Relaxed point defects in NiRuHf2Sb2 (I-42d)

Each is one defect in a periodic cell, named by the atoms that it adds and removes. Nearby atoms may have rearranged, and its site needn't be the most stable one. Unless it was free, the lattice is the bulk crystal's, which may come from another functional.

One Ni vacancy (Hf20Ni9Ru10Sb20), relaxed in r2SCAN:
59
Lattice="9.2757 3.0919 -6.1714 -3.0919 9.2757 -6.1714 -3.0919 9.2757 6.1714" pbc="T T T"
Ni 6.177 9.271 -9.251
Ru 3.096 12.358 -9.267
Hf 4.636 7.739 -7.712
Hf 1.554 10.813 -7.721
Sb 4.645 10.79 -7.729
Sb 1.546 13.943 -7.717
Hf 4.634 13.928 -7.709
Sb 4.641 16.981 -7.709
Ru 6.185 6.182 -6.18
Ni 3.091 9.277 -6.174
Ru -0.003 12.367 -6.163
Ni 3.092 15.461 -6.169
Hf -1.599 10.771 -4.684
Hf 1.599 20.15 -4.684
Hf 4.628 4.637 -4.633
Sb 7.778 4.656 -4.618
Sb -1.595 7.714 -4.619
Hf 1.556 7.732 -4.633
Sb 4.609 7.73 -4.626
Sb 1.571 10.826 -4.634
Hf 4.624 10.819 -4.634
Sb -1.579 13.901 -4.623
Hf 1.554 13.916 -4.631
Sb 4.605 13.907 -4.614
Sb 1.579 17.02 -4.623
Hf 4.628 16.998 -4.622
Ni 3.092 6.185 -3.086
Ru -0.004 9.287 -3.095
Ru 6.194 9.281 -3.076
Ni -3.085 12.374 -3.08
Ni 3.086 12.375 -3.092
Ru 0 15.46 -3.086
Sb 1.563 1.498 -1.553
Sb -1.553 10.855 -1.557
Sb 4.621 10.871 -1.553
Hf 1.544 4.649 -1.539
Sb -1.549 4.663 -1.538
Hf -1.542 7.717 -1.537
Sb 1.546 7.702 -1.546
Hf 4.639 7.721 -1.539
Hf 1.538 10.832 -1.549
Hf -1.544 13.906 -1.541
Sb 1.559 13.882 -1.548
Hf 4.689 13.861 -1.488
Sb -1.56 17.039 -1.548
Hf -4.689 17.059 -1.488
Ni -0.001 6.184 0.002
Ru -3.092 9.276 0
Ru 3.094 9.278 0.009
Ni 0.001 12.368 -0.002
Ru -3.093 15.463 -0.009
Hf -1.536 4.647 1.549
Hf 1.538 7.728 1.541
Hf -1.532 10.826 1.537
Sb 1.521 10.819 1.538
Sb -1.518 13.915 1.546
Sb -1.513 7.738 1.557
Ni 0.005 9.27 3.08
Ru -3.103 12.364 3.095
